Relaxed point defects in ScNa3Ge2Se6 (C2)

Each is one defect in a periodic cell, named by the atoms that it adds and removes. Nearby atoms may have rearranged, and its site needn't be the most stable one. Unless it was free, the lattice is the bulk crystal's, which may come from another functional.

One Sc vacancy (Ge8Na12Sc3Se24, charge -3), relaxed in r2SCAN+rVV10:
47
Lattice="-5.7497 5.9263 7.4848 -5.7497 -5.9263 7.4848 7.8436 5.9263 7.4865" pbc="T T T"
Ge 0.058 -0.005 1.192
Na -1.166 1.961 3.756
Se -3.562 -1.903 5.497
Se -0.072 -0.174 5.717
Se -3.316 2.035 5.736
Se -0.241 4.025 5.72
Ge -2.4 -0.115 6.299
Na -5.751 1.645 7.488
Na 1.047 1.961 7.484
Sc -2.388 3.923 7.478
Sc 4.483 3.92 7.489
Ge -2.423 -0.021 8.698
Ge 1.036 5.905 8.664
Se -1.068 -1.906 9.23
Se -1.315 2.064 9.162
Se -4.512 3.899 9.16
Se 2.332 4.025 9.242
Se 5.593 5.719 9.298
Se -1.253 5.761 9.266
Se -4.708 -4.006 9.449
Se -4.542 -0.087 9.605
Na 3.261 1.96 11.217
Na -3.461 2.056 11.234
Na -0.135 3.735 11.187
Na -6.97 3.762 11.233
Na -0.19 7.979 11.217
Na -3.511 -2.185 11.268
Se 0.888 5.843 12.847
Se 1.055 1.923 13.01
Se -9.248 -0.206 13.149
Se -2.404 -0.162 13.189
Se -5.691 2.063 13.227
Se -2.587 4.023 13.218
Se -2.343 7.989 13.287
Se 0.855 9.826 13.288
Ge -4.696 -0.019 13.782
Ge -1.23 5.906 13.752
Na -8.313 2.074 14.939
Na -1.094 2.068 14.995
Sc -4.703 3.956 14.967
Ge -1.258 5.809 16.15
Se -3.717 2.06 16.705
Se -3.585 5.751 16.733
Se -0.347 7.96 16.72
Se -0.093 4.019 16.948
Na -2.436 3.752 18.699
Ge -3.713 5.921 21.259

One Sc vacancy (Ge8Na12Sc3Se24, charge -2, atomic moments summing to 0.6 μB), relaxed in r2SCAN+rVV10:
47
Lattice="-5.7497 5.9263 7.4848 -5.7497 -5.9263 7.4848 7.8436 5.9263 7.4865" pbc="T T T"
Ge 0.061 -0.013 1.217
Na -1.146 1.951 3.77
Se -3.595 -1.883 5.486
Se -0.083 -0.191 5.703
Se -3.308 2.042 5.732
Se -0.239 4.029 5.713
Ge -2.404 -0.101 6.297
Na -5.746 1.644 7.486
Na 1.051 1.946 7.491
Sc -2.359 3.915 7.473
Sc 4.457 3.915 7.491
Ge -2.421 -0.022 8.698
Ge 1.03 5.904 8.665
Se -4.51 3.903 9.14
Se -1.069 -1.904 9.226
Se -1.311 2.06 9.164
Se 2.335 4.033 9.252
Se 5.609 5.714 9.31
Se -1.262 5.762 9.255
Se -4.713 -3.985 9.401
Se -4.545 -0.08 9.598
Na 3.245 1.955 11.202
Na -3.456 2.054 11.241
Na -6.944 3.726 11.24
Na -0.146 3.765 11.178
Na -0.2 7.98 11.21
Na -3.508 -2.166 11.273
Se 0.891 5.854 12.854
Se -9.264 -0.213 13.139
Se 1.05 1.943 13.051
Se -2.394 -0.162 13.196
Se -5.678 2.058 13.229
Se -2.587 4.022 13.223
Se -2.35 7.983 13.289
Se 0.857 9.827 13.306
Ge -1.233 5.904 13.744
Ge -4.688 -0.023 13.784
Na -8.268 2.067 14.914
Na -1.143 2.067 15.019
Sc -4.706 3.946 14.965
Ge -1.249 5.829 16.146
Se -3.733 2.06 16.709
Se -0.347 7.969 16.719
Se -3.564 5.725 16.752
Se -0.06 4.045 16.965
Na -2.468 3.721 18.707
Ge -3.719 5.915 21.225

One Ge vacancy (Ge7Na12Sc4Se24, charge +2), loosely relaxed in r2SCAN+rVV10:
47
Lattice="-5.7497 5.9263 7.4848 -5.7497 -5.9263 7.4848 7.8436 5.9263 7.4865" pbc="T T T"
Se -0.121 -0.086 1.414
Na -1.107 2.131 3.849
Se -0.168 -0.214 5.598
Se -3.712 -1.932 5.705
Se -3.368 2.066 5.688
Se -0.187 4.043 5.707
Ge -2.426 -0.032 6.272
Sc 4.223 3.7 7.236
Sc -2.29 3.966 7.349
Na -5.714 1.873 7.536
Na 0.943 1.947 7.577
Ge -2.425 -0.048 8.641
Ge 1.084 5.92 8.709
Se -4.844 -3.846 9.217
Se -4.282 4.09 9.23
Se -1.044 -1.825 9.299
Se -4.682 -0.361 9.331
Se -1.641 2.133 9.254
Se 2.513 4.127 9.274
Se -1.189 5.677 9.309
Na -3.442 -2.144 11.232
Na 3.154 1.984 11.217
Na -0.239 3.667 11.248
Na -0.19 7.903 11.218
Na -3.67 1.906 11.271
Na -7.112 3.608 11.341
Se -2.406 -0.17 13.148
Se 0.886 5.697 13.08
Se -2.474 7.837 13.109
Se -9.335 -0.132 13.24
Se -2.691 3.984 13.168
Se -5.719 2.045 13.258
Se 0.996 1.972 13.354
Se 0.811 9.87 13.385
Ge -4.679 -0.001 13.834
Ge -1.375 5.816 13.772
Sc 2 3.964 14.895
Na -8.084 1.991 15.045
Na -1.465 2.047 14.975
Sc -4.757 3.953 14.968
Ge -1.36 5.91 16.142
Se -0.368 8.024 16.627
Se -3.769 2.111 16.765
Se -0.039 4.054 16.75
Se -3.618 5.748 16.82
Na -2.495 3.781 18.722
Ge -3.735 5.864 21.392

One Ge vacancy (Ge7Na12Sc4Se24, charge -2), relaxed in r2SCAN+rVV10:
47
Lattice="-5.7497 5.9263 7.4848 -5.7497 -5.9263 7.4848 7.8436 5.9263 7.4865" pbc="T T T"
Na -1.189 1.815 3.512
Se -0.081 -0.203 5.643
Se -3.635 -1.898 5.671
Se -3.289 2.059 5.662
Se -0.284 4.014 5.652
Ge -2.366 -0.027 6.284
Sc 4.492 3.967 7.421
Na 1.049 1.996 7.452
Sc -2.397 3.968 7.491
Ge -2.349 -0.023 8.662
Ge 1.062 5.871 8.65
Se 5.739 5.769 8.931
Se -4.826 -4.017 8.982
Se -4.565 4.118 8.966
Se -1.05 -1.92 9.229
Se -1.355 2.051 9.244
Se -4.611 -0.198 9.322
Se 2.38 4.018 9.261
Se -1.182 5.696 9.369
Na -3.643 2.154 11.035
Na -6.768 3.926 10.961
Na -3.636 -2.334 11.078
Na -0.022 3.598 11.33
Na -0.018 8.054 11.347
Na 3.275 1.827 11.412
Se -2.469 -0.227 13.034
Se 0.954 5.733 13.091
Se -5.686 2.06 13.17
Se -2.609 4.008 13.168
Se -2.297 7.978 13.153
Se 1.165 1.915 13.427
Se 0.909 10.042 13.432
Se -9.389 -0.154 13.469
Ge -4.717 -0.057 13.742
Ge -1.311 5.903 13.742
Na -1.313 1.95 14.915
Sc -4.704 3.914 14.944
Na 2.091 7.842 14.949
Ge 2.094 11.793 14.94
Na -8.09 1.946 14.979
Sc 2.092 3.834 14.95
Ge -1.301 5.903 16.121
Se -3.72 2.062 16.714
Se -0.03 4.032 16.739
Se -0.379 7.988 16.749
Se -3.585 5.727 16.758
Na -2.618 3.927 18.911

One Ge vacancy (Ge7Na12Sc4Se24, charge -4), relaxed in r2SCAN+rVV10:
47
Lattice="-5.7497 5.9263 7.4848 -5.7497 -5.9263 7.4848 7.8436 5.9263 7.4865" pbc="T T T"
Na -1.163 1.772 3.461
Se -0.083 -0.236 5.644
Se -3.252 2.058 5.611
Se -3.646 -1.902 5.651
Se -0.179 3.937 5.666
Ge -2.377 -0.036 6.265
Sc 4.537 4.001 7.447
Na 1.038 1.933 7.46
Sc -2.44 4.005 7.467
Ge -2.344 0.013 8.644
Ge 1.047 5.846 8.656
Se -4.762 -3.86 9.081
Se -4.438 4.007 9.068
Se 5.526 5.716 9.096
Se -1.067 -1.924 9.191
Se -1.258 2.023 9.219
Se 2.272 3.935 9.242
Se -4.603 -0.086 9.294
Se -1.207 5.731 9.355
Na -6.692 3.928 10.903
Na -3.656 -2.213 11.095
Na -3.533 2.131 11.057
Na 0 3.703 11.313
Na -0.123 8.062 11.351
Na 3.256 1.773 11.451
Se -2.451 -0.193 13.051
Se 0.951 5.842 13.096
Se -5.675 2.046 13.163
Se -2.585 4.003 13.206
Se -2.41 7.945 13.187
Se -9.185 -0.206 13.315
Se 1.109 2.069 13.327
Se 0.778 9.941 13.33
Ge -4.708 -0.079 13.746
Ge -1.306 5.94 13.751
Na -1.259 1.919 14.943
Sc 2.094 3.787 14.947
Sc -4.702 3.88 14.942
Na 2.094 7.924 14.937
Na -8.138 1.92 14.951
Ge 2.096 11.793 14.955
Ge -1.289 5.892 16.131
Se -3.735 2.045 16.723
Se -0.018 4.029 16.747
Se -3.582 5.684 16.758
Se -0.404 7.982 16.792
Na -2.703 3.917 18.977

One Ge vacancy (Ge7Na12Sc4Se24, charge +1, atomic moments summing to 0.6 μB), loosely relaxed in r2SCAN+rVV10:
47
Lattice="-5.7497 5.9263 7.4848 -5.7497 -5.9263 7.4848 7.8436 5.9263 7.4865" pbc="T T T"
Se -0.275 -0.375 1.453
Na -1.003 2.07 3.792
Se -0.15 -0.229 5.614
Se -3.306 2.074 5.638
Se -3.718 -1.905 5.709
Se -0.228 4.063 5.693
Ge -2.414 -0.028 6.271
Sc 4.281 3.723 7.22
Sc -2.314 3.957 7.385
Na 0.976 1.973 7.536
Sc -5.776 -1.987 7.573
Ge -2.418 0.001 8.641
Ge 1.081 5.9 8.703
Se -4.781 -3.735 9.208
Se -1.524 2.131 9.238
Se -4.371 3.875 9.174
Se -1.082 -1.827 9.288
Se -4.675 -0.125 9.329
Se 2.524 4.117 9.258
Se -1.189 5.668 9.329
Na -3.524 -2.09 11.173
Na -0.204 7.881 11.186
Na -3.611 1.939 11.285
Na 3.159 1.967 11.269
Na -7.086 3.608 11.313
Na -0.208 3.645 11.287
Se -2.418 -0.16 13.147
Se 0.893 5.668 13.082
Se -2.446 7.867 13.094
Se -2.696 3.999 13.185
Se 0.772 9.893 13.23
Se -9.379 -0.158 13.311
Se -5.725 2.05 13.272
Se 1.015 1.975 13.436
Ge -4.693 -0.004 13.826
Ge -1.356 5.833 13.759
Na 2.094 7.804 14.874
Na -1.444 2.079 14.992
Sc -4.773 3.958 14.99
Na -8.136 1.991 15.06
Ge -1.361 5.919 16.13
Se -0.372 8.033 16.616
Se -3.769 2.098 16.758
Se -0.055 4.087 16.807
Se -3.624 5.768 16.806
Na -2.518 3.802 18.734
Ge -3.784 5.83 21.496

One Ge vacancy (Ge7Na12Sc4Se24, charge -1, atomic moments summing to 0.6 μB), relaxed in r2SCAN+rVV10:
47
Lattice="-5.7497 5.9263 7.4848 -5.7497 -5.9263 7.4848 7.8436 5.9263 7.4865" pbc="T T T"
Na -1.192 1.848 3.523
Se -0.074 -0.213 5.634
Se -3.292 2.046 5.647
Se -0.248 4 5.625
Se -3.641 -1.888 5.673
Ge -2.353 -0.028 6.28
Sc -2.365 3.984 7.387
Na 1.046 1.983 7.462
Sc 4.463 3.984 7.527
Ge -2.34 -0.019 8.658
Ge 1.041 5.862 8.653
Se -4.726 4.039 8.757
Se 5.73 5.836 8.939
Se -4.797 -4.006 8.993
Se -1.028 -1.897 9.25
Se -1.421 2.098 9.225
Se -4.6 -0.248 9.331
Se 2.348 4.005 9.288
Se -1.225 5.69 9.337
Na -3.664 2.108 11.04
Na -6.866 3.937 10.996
Na -3.57 -2.328 11.097
Na -0.076 3.594 11.299
Na 3.285 1.845 11.404
Na 0.012 8.031 11.358
Se -2.43 -0.229 13.065
Se -2.633 4.035 13.141
Se 0.94 5.682 13.072
Se -5.669 2.044 13.161
Se -2.238 8.027 13.172
Se 1.134 1.919 13.414
Se -9.385 -0.092 13.463
Se 1.069 9.957 13.641
Ge -4.698 -0.064 13.746
Ge -1.321 5.909 13.741
Na -1.349 1.998 14.922
Sc 2.09 3.844 14.942
Sc -4.704 3.909 14.941
Na 2.097 7.596 14.946
Ge 2.096 0.152 14.951
Na -8.058 1.986 14.974
Ge -1.313 5.902 16.119
Se -3.741 2.046 16.722
Se -0.021 4.044 16.727
Se -3.589 5.711 16.77
Se -0.367 7.972 16.757
Na -2.533 3.936 18.893

One Ge vacancy (Ge7Na12Sc4Se24, charge -3, atomic moments summing to 0.7 μB), relaxed in r2SCAN+rVV10:
47
Lattice="-5.7497 5.9263 7.4848 -5.7497 -5.9263 7.4848 7.8436 5.9263 7.4865" pbc="T T T"
Na -1.177 1.808 3.496
Se -0.08 -0.216 5.65
Se -3.276 2.057 5.64
Se -3.636 -1.9 5.665
Se -0.234 3.972 5.663
Ge -2.369 -0.03 6.28
Sc 4.526 3.988 7.43
Na 1.045 1.977 7.465
Sc -2.43 3.989 7.483
Ge -2.348 -0.005 8.659
Ge 1.053 5.855 8.652
Se -4.796 -3.946 9.033
Se -4.516 4.061 9.014
Se 5.639 5.752 9.002
Se -1.057 -1.921 9.213
Se -1.311 2.039 9.234
Se 2.332 3.978 9.249
Se -4.61 -0.146 9.31
Se -1.197 5.71 9.367
Na -6.751 3.93 10.945
Na -3.604 2.147 11.038
Na -3.641 -2.286 11.083
Na -0.008 3.636 11.32
Na 3.27 1.812 11.425
Na -0.058 8.065 11.358
Se -2.458 -0.21 13.038
Se 0.951 5.781 13.094
Se -5.682 2.048 13.169
Se -2.6 4.008 13.182
Se -2.351 7.966 13.171
Se -9.294 -0.174 13.399
Se 1.141 1.982 13.374
Se 0.858 9.988 13.382
Ge -4.711 -0.073 13.743
Ge -1.31 5.923 13.742
Na -1.289 1.946 14.919
Sc 2.092 3.799 14.948
Sc -4.703 3.895 14.942
Na 2.097 7.872 14.941
Ge 2.093 11.789 14.943
Na -8.111 1.936 14.973
Ge -1.296 5.898 16.121
Se -3.726 2.05 16.716
Se -0.028 4.03 16.741
Se -3.584 5.71 16.754
Se -0.383 7.982 16.763
Na -2.649 3.929 18.933

One Se vacancy (Ge8Na12Sc4Se23, charge +2), relaxed in r2SCAN+rVV10:
47
Lattice="-5.7497 5.9263 7.4848 -5.7497 -5.9263 7.4848 7.8436 5.9263 7.4865" pbc="T T T"
Ge -0.337 0.418 0.99
Na -1.192 2.008 3.81
Se -0.131 -0.218 5.615
Se -0.018 3.97 5.588
Se -3.708 -1.9 5.753
Se -3.355 2.093 5.768
Ge -2.385 -0.025 6.311
Sc -2.016 3.928 7.2
Na 1.093 1.878 7.51
Sc 4.401 3.909 7.477
Sc -5.736 -1.967 7.571
Ge 1.039 5.869 8.647
Ge -2.366 0.005 8.67
Se -1.515 2.181 9.191
Se -1.263 5.685 9.234
Se -4.749 -3.861 9.336
Se -1.043 -1.842 9.283
Se 2.338 4.006 9.261
Se -4.626 -0.162 9.365
Se 5.461 5.79 9.358
Na -3.348 -2.102 11.222
Na 3.225 1.985 11.234
Na -0.14 3.65 11.245
Na -0.159 7.843 11.195
Na -3.49 1.954 11.268
Na -7.204 3.709 11.381
Se -9.135 -0.2 13.109
Se -2.344 -0.136 13.149
Se 0.943 5.601 13.125
Se -5.664 2.051 13.18
Se -2.672 4.069 13.163
Se -2.248 7.983 13.21
Se 0.835 9.815 13.233
Se 1.151 1.893 13.414
Ge -4.62 0.009 13.767
Ge -1.313 5.876 13.797
Na 2.032 7.687 14.89
Na -8.066 1.995 14.985
Na -1.42 2.051 14.976
Sc -4.73 3.943 14.969
Ge -1.306 5.901 16.167
Se -3.799 2.047 16.728
Se -0.316 8.006 16.722
Se 0.001 4.035 16.776
Se -3.569 5.704 16.846
Na -2.411 3.659 18.632
Ge -3.535 5.667 21.222

One Se vacancy (Ge8Na12Sc4Se23, charge -2), loosely relaxed in r2SCAN+rVV10:
47
Lattice="-5.7497 5.9263 7.4848 -5.7497 -5.9263 7.4848 7.8436 5.9263 7.4865" pbc="T T T"
Na -1.223 1.958 3.646
Se -0.119 -0.156 5.6
Se -3.413 2.047 5.611
Se -0.096 4.057 5.649
Se -3.681 -1.901 5.701
Ge -2.387 -0.005 6.262
Sc -2.233 4.027 7.1
Na 1.048 1.982 7.393
Sc -5.77 -2.071 7.521
Sc 4.508 4.004 7.559
Ge -2.377 0.024 8.633
Se 2.402 3.852 9.133
Ge -5.331 5.577 9.051
Se -1.861 5.568 9.067
Se -4.792 -3.866 9.234
Se -1.059 -1.848 9.233
Se -1.672 2.226 9.173
Se 5.693 5.704 9.243
Ge 0.94 5.871 9.241
Se -4.646 -0.19 9.285
Na -3.527 -2.158 11.211
Na 3.228 1.997 11.182
Na -0.157 3.68 11.169
Na -0.014 8.001 11.196
Na -7.136 3.766 11.342
Na -3.553 1.828 11.35
Se -9.227 -0.151 12.942
Se -2.613 4.053 13.129
Se 0.963 5.631 13.103
Se -2.194 8.021 13.15
Se -2.473 -0.18 13.274
Se -5.662 2.041 13.297
Se 1.184 1.955 13.318
Se 0.899 9.928 13.283
Ge -1.306 5.915 13.732
Ge -4.704 -0.012 14.221
Na 2.057 7.727 14.837
Na -8.142 1.957 14.931
Na -1.244 1.925 14.953
Sc -4.663 3.916 14.982
Ge -1.284 5.936 16.11
Se -3.571 2.207 16.59
Se -0.038 4.03 16.721
Se -3.579 5.868 16.727
Se -0.184 7.953 16.714
Na -2.628 3.868 18.659
Ge -3.521 5.823 21.572

One Se vacancy (Ge8Na12Sc4Se23, charge -4), loosely relaxed in r2SCAN+rVV10:
47
Lattice="-5.7497 5.9263 7.4848 -5.7497 -5.9263 7.4848 7.8436 5.9263 7.4865" pbc="T T T"
Na -1.319 1.792 3.717
Se -0.065 4.047 5.531
Se -3.673 -1.816 5.801
Se -0.147 -0.194 5.754
Se -3.381 1.988 5.803
Ge -2.351 -0.038 6.766
Sc -2.156 3.992 7.079
Na 1.073 1.963 7.374
Sc -5.743 -1.955 7.584
Sc 4.51 4.036 7.593
Se -1.346 2.358 9.018
Se -2.307 5.666 8.99
Se 2.344 3.912 9.125
Ge -5.07 5.647 9.107
Ge 0.871 5.922 9.115
Se -4.882 -0.059 9.16
Se 5.663 5.7 9.183
Se -4.893 -3.757 9.325
Ge -2.24 -0.034 9.258
Na -3.513 -2.08 11.137
Na -3.49 1.934 11.136
Na 3.185 2.028 11.174
Na -0.193 3.765 11.162
Na 0.058 8.055 11.217
Na -7.211 3.902 11.368
Se -9.229 -0.173 12.851
Se -5.6 2.03 13.114
Se -2.566 4.003 13.113
Se 0.939 5.677 13.057
Se -2.199 8.027 13.143
Se -2.473 -0.186 13.244
Se 1.226 1.974 13.338
Se 0.906 9.984 13.292
Ge -1.323 5.91 13.728
Ge -4.724 -0.005 14.102
Na -8.179 1.92 14.709
Na 1.985 7.772 14.803
Na -1.184 1.884 14.893
Sc -4.693 3.832 14.995
Ge -1.316 5.895 16.122
Se -6.741 3.593 16.514
Se -3.438 2.056 16.575
Se -0.127 3.957 16.715
Se -3.62 5.803 16.727
Se -0.263 7.964 16.735
Na -2.556 3.768 18.662
Ge -3.457 5.854 21.607

One interstitial Sc atom (Ge8Na12Sc5Se24, charge +3), relaxed in r2SCAN+rVV10:
49
Lattice="-5.7497 5.9263 7.4848 -5.7497 -5.9263 7.4848 7.8436 5.9263 7.4865" pbc="T T T"
Ge -0.098 0.022 1.252
Na -1.353 2.162 3.81
Se -3.702 -1.804 5.776
Se -3.429 2.169 5.829
Se -0.097 0.019 5.906
Se -0.169 3.95 5.929
Ge -2.485 0.092 6.393
Sc -2.451 4.032 7.546
Sc -5.794 -1.9 7.596
Na -5.821 2 7.579
Sc 0.993 2.04 7.591
Sc 4.452 4.05 7.564
Ge -2.383 -0.02 8.745
Ge 0.982 5.984 8.754
Se -1.27 2.097 9.192
Se 2.185 3.948 9.224
Se -1.092 -1.883 9.332
Se -4.865 -3.829 9.392
Se -4.636 -0.114 9.45
Se -4.52 4.067 9.36
Se -1.284 5.807 9.392
Se 5.492 5.779 9.443
Na -3.486 -2.046 11.294
Na -3.556 2.008 11.302
Na 3.269 2.098 11.344
Na -0.154 3.767 11.315
Na -3.604 6.038 11.32
Na -0.105 8.007 11.345
Na -7.022 3.804 11.361
Se -9.277 -0.127 13.205
Se -2.447 -0.106 13.224
Se 0.914 5.803 13.184
Se -5.761 2.084 13.287
Se 1.107 2.147 13.319
Se -2.645 4.052 13.287
Se 0.737 10.011 13.28
Se -2.479 7.995 13.399
Ge -4.699 0.058 13.878
Ge -1.318 5.9 13.911
Na -8.193 2.03 15.039
Na -1.297 2.019 15.076
Sc -4.759 3.906 15.078
Ge -1.319 6.022 16.26
Se -3.706 2.08 16.833
Se -3.682 5.943 16.756
Se -0.37 8.097 16.804
Se -0.074 4.133 16.858
Na -2.594 3.861 18.795
Ge -3.711 5.97 21.344

One interstitial Sc atom (Ge8Na12Sc5Se24, charge +2, atomic moments summing to 0.7 μB), relaxed in r2SCAN+rVV10:
49
Lattice="-5.7497 5.9263 7.4848 -5.7497 -5.9263 7.4848 7.8436 5.9263 7.4865" pbc="T T T"
Ge -0.099 0.008 1.259
Na -1.35 2.158 3.806
Se -3.7 -1.805 5.772
Se -3.431 2.166 5.826
Se -0.088 0.024 5.891
Se -0.172 3.96 5.923
Ge -2.473 0.099 6.381
Sc -5.784 -1.912 7.593
Na -5.82 2.005 7.575
Sc 0.998 2.076 7.582
Sc -2.417 4.039 7.56
Sc 4.412 4.035 7.571
Ge -2.379 -0.002 8.738
Ge 0.99 5.984 8.807
Se -1.27 2.093 9.239
Se 2.198 3.928 9.21
Se -1.11 -1.888 9.318
Se -4.852 -3.825 9.38
Se -4.64 -0.1 9.437
Se -4.531 4.04 9.355
Se -1.318 5.826 9.385
Se 5.493 5.771 9.46
Na -3.49 -2.027 11.295
Na -3.566 1.998 11.311
Na 3.263 2.094 11.343
Na -0.158 3.783 11.316
Na -3.62 6.036 11.315
Na -0.101 8.015 11.335
Na -7.008 3.796 11.359
Se -9.275 -0.13 13.197
Se -2.441 -0.095 13.233
Se 0.919 5.811 13.186
Se -5.77 2.09 13.31
Se 1.096 2.145 13.332
Se -2.633 4.05 13.278
Se 0.737 9.989 13.291
Se -2.472 7.986 13.35
Ge -4.698 0.061 13.913
Ge -1.318 5.913 13.904
Na -8.2 2.027 15.027
Na -1.29 2.001 15.075
Sc -4.75 3.903 15.079
Ge -1.329 6.019 16.257
Se -3.684 2.115 16.815
Se -0.082 4.123 16.844
Se -3.689 5.941 16.76
Se -0.358 8.075 16.816
Na -2.601 3.87 18.803
Ge -3.715 5.953 21.342

One interstitial Ge atom (Ge9Na12Sc4Se24, charge +2), relaxed in r2SCAN+rVV10:
49
Lattice="-5.7497 5.9263 7.4848 -5.7497 -5.9263 7.4848 7.8436 5.9263 7.4865" pbc="T T T"
Ge -0.013 0.057 1.189
Na -1.186 2.078 3.719
Se -0.073 -0.116 5.609
Se -3.658 -1.809 5.662
Se -3.323 2.146 5.732
Se -0.267 4.067 5.76
Ge -2.342 0.053 6.245
Na -5.695 2.045 7.479
Na 1.053 2.014 7.487
Sc -2.36 3.978 7.508
Sc 4.489 3.996 7.476
Ge -2.418 0.008 8.605
Ge 1.077 6.048 8.689
Se -4.788 -3.78 9.199
Se -1.06 -1.818 9.24
Se -4.67 -0.15 9.276
Se -1.408 2.086 9.284
Se -4.444 4.126 9.257
Se 5.557 5.807 9.306
Se 2.265 4.123 9.412
Se -1.178 5.761 9.459
Ge 0.08 3.988 11.076
Na -0.139 0.185 11.212
Na -3.642 2.07 11.191
Na -6.916 3.819 11.205
Na -0.134 8.061 11.215
Na -3.649 -2.136 11.255
Na 3.456 2.015 11.254
Se 0.91 5.756 12.955
Se 1.143 2.085 13.116
Se -2.615 4.079 13.109
Se -9.168 -0.139 13.151
Se -2.475 -0.146 13.185
Se -5.728 2.118 13.235
Se -2.285 8.097 13.204
Se 0.818 10.026 13.172
Ge -1.367 5.969 13.699
Ge -4.767 0.036 13.806
Na -1.31 2.041 14.939
Sc -4.697 4.018 14.906
Sc 2.107 3.988 14.905
Na -8.141 2.058 14.958
Ge -1.233 5.969 16.068
Se -3.718 2.196 16.723
Se 0.028 4.085 16.66
Se -3.515 5.795 16.739
Se -0.28 8.058 16.658
Na -2.324 3.823 18.648
Ge -3.582 5.946 21.284

One interstitial Ge atom (Ge9Na12Sc4Se24, charge +4), relaxed in r2SCAN+rVV10:
49
Lattice="-5.7497 5.9263 7.4848 -5.7497 -5.9263 7.4848 7.8436 5.9263 7.4865" pbc="T T T"
Ge 0.123 0.2 1.202
Na -1.132 2.096 3.756
Se -0.401 -0.552 5.209
Se -0.046 4.032 5.615
Se -3.86 -1.862 5.664
Se -3.308 2.167 5.652
Ge -2.552 -0.018 6.154
Sc -2.107 3.984 7.253
Sc 4.438 4.041 7.441
Na -5.656 2.001 7.476
Na 1.166 2.109 7.652
Ge -2.279 0.059 8.528
Ge 1.06 5.942 8.669
Se -1.382 2.178 9.109
Se -1.033 -1.82 9.158
Se -4.715 -3.687 9.306
Se -4.543 -0.105 9.256
Se 2.471 4.177 9.337
Se -1.232 5.74 9.251
Se 5.625 5.846 9.388
Se -4.705 4.083 9.584
Ge -6.886 4.046 10.662
Na -3.299 -2.025 11.16
Na 3.156 2.021 11.234
Na -0.068 3.819 11.209
Na -0.185 7.998 11.183
Na -6.883 0.128 11.266
Na -3.259 2.034 11.295
Se -5.592 2.044 13.09
Se -9.221 -0.131 13.156
Se -2.287 -0.088 13.157
Se -2.622 4.232 13.247
Se 0.951 5.823 13.163
Se 1.064 2.093 13.295
Se -2.332 8.112 13.262
Se 0.851 9.959 13.297
Ge -4.556 0.024 13.794
Ge -1.282 6.089 13.775
Na -8.107 2.06 14.906
Na -1.391 2.122 14.929
Sc -4.723 3.906 14.935
Sc 2.059 4.025 14.989
Ge -1.452 5.872 16.194
Se -3.765 2.128 16.687
Se -0.076 4.087 16.806
Se -3.695 5.76 16.833
Se -0.255 8.09 16.846
Na -2.635 3.747 18.756
Ge -3.67 5.95 21.288

One interstitial Ge atom (Ge9Na12Sc4Se24, charge -2), loosely relaxed in r2SCAN+rVV10:
49
Lattice="-5.7497 5.9263 7.4848 -5.7497 -5.9263 7.4848 7.8436 5.9263 7.4865" pbc="T T T"
Ge 0.066 -0.019 1.143
Na -1.207 1.963 3.802
Se -3.681 -1.66 5.712
Se -0.237 4.095 5.724
Se -0.126 -0.158 5.813
Se -3.265 2.142 5.824
Ge -2.353 0.099 6.682
Na 1.143 2.041 7.404
Sc 4.596 3.918 7.407
Sc -2.315 4.111 7.556
Se -1.989 6.195 8.987
Ge -2.439 0.083 9.145
Se 2.701 3.878 9.109
Ge 1.216 5.747 9.056
Se -4.874 -3.793 9.226
Se -1.075 -2.015 9.186
Se -4.621 3.868 9.173
Se 5.635 5.756 9.233
Se -4.864 -0.298 9.256
Se -0.997 2.687 9.337
Ge -0.65 4.844 10.521
Na -0.161 0.28 11.115
Na -0.06 7.967 11.096
Na -3.401 2.114 11.205
Na 3.407 2.144 11.213
Na -3.673 -2.125 11.273
Na -6.887 3.843 11.276
Se -9.187 -0.079 12.959
Se 0.909 10.019 13.049
Se 1.126 2.081 13.068
Se -2.189 8.004 13.106
Se -2.465 -0.217 13.229
Se -2.67 4.05 13.237
Se 0.979 5.761 13.163
Se -5.56 2.063 13.253
Ge -1.309 5.891 13.746
Ge -4.741 -0.03 14.091
Na -8.137 2.219 14.626
Na 2.145 7.815 14.844
Na -1.298 1.942 14.88
Sc 2.034 3.972 14.921
Sc -4.712 3.918 15.069
Ge -1.259 5.928 16.125
Se -3.542 2.051 16.726
Se -0.117 3.942 16.669
Se -0.135 7.938 16.674
Se -3.555 5.806 16.789
Na -2.39 3.743 18.693
Ge -3.555 5.985 21.214

One interstitial Ge atom (Ge9Na12Sc4Se24, charge -4), loosely relaxed in r2SCAN+rVV10:
49
Lattice="-5.7497 5.9263 7.4848 -5.7497 -5.9263 7.4848 7.8436 5.9263 7.4865" pbc="T T T"
Ge 0.022 -0.086 1.895
Na -1.296 2.138 3.727
Se -3.853 -2.086 5.728
Ge -2.441 -0.102 5.696
Se -3.565 2.061 5.66
Se -0.278 3.746 5.783
Se 0.726 0.066 5.858
Sc -2.323 3.891 7.383
Sc 4.454 4.11 7.388
Sc -5.769 -2.011 7.528
Na -5.776 1.979 7.53
Na 1.146 2.097 7.591
Ge 1.021 5.986 8.132
Ge -2.214 -0.009 8.186
Se -4.468 -0.11 9.068
Se -1.296 1.995 9.115
Se 2.248 4.146 9.09
Se -1.163 5.778 9.147
Se -1.001 -1.796 9.196
Se -4.281 3.849 9.153
Se 5.336 5.778 9.177
Se -4.743 -3.676 9.295
Na -3.326 -1.979 11.093
Na 2.806 2.195 11.118
Na -0.147 3.874 11.131
Na -3.473 1.981 11.161
Na 0 7.924 11.155
Ge -6.372 4.814 11.699
Na -7.765 1.823 11.854
Se -2.211 -0.128 13.111
Ge -4.787 0.006 13.087
Se 0.991 5.804 13.133
Se -2.172 8.056 13.091
Se -2.309 3.857 13.202
Se -9.25 -0.125 13.274
Se 0.943 9.975 13.335
Se 1.029 2.006 13.392
Se -5.761 2.491 13.416
Ge -1.294 5.93 13.713
Sc -4.559 4.044 14.996
Na -1.283 1.975 15.069
Na -8.123 2.032 15.154
Ge -1.316 6.013 16.104
Se -3.694 2.044 16.63
Se -0.393 8.105 16.698
Se -0.029 4.169 16.806
Se -3.535 5.851 16.89
Na -2.57 3.887 18.782
Ge -3.65 5.935 21.781
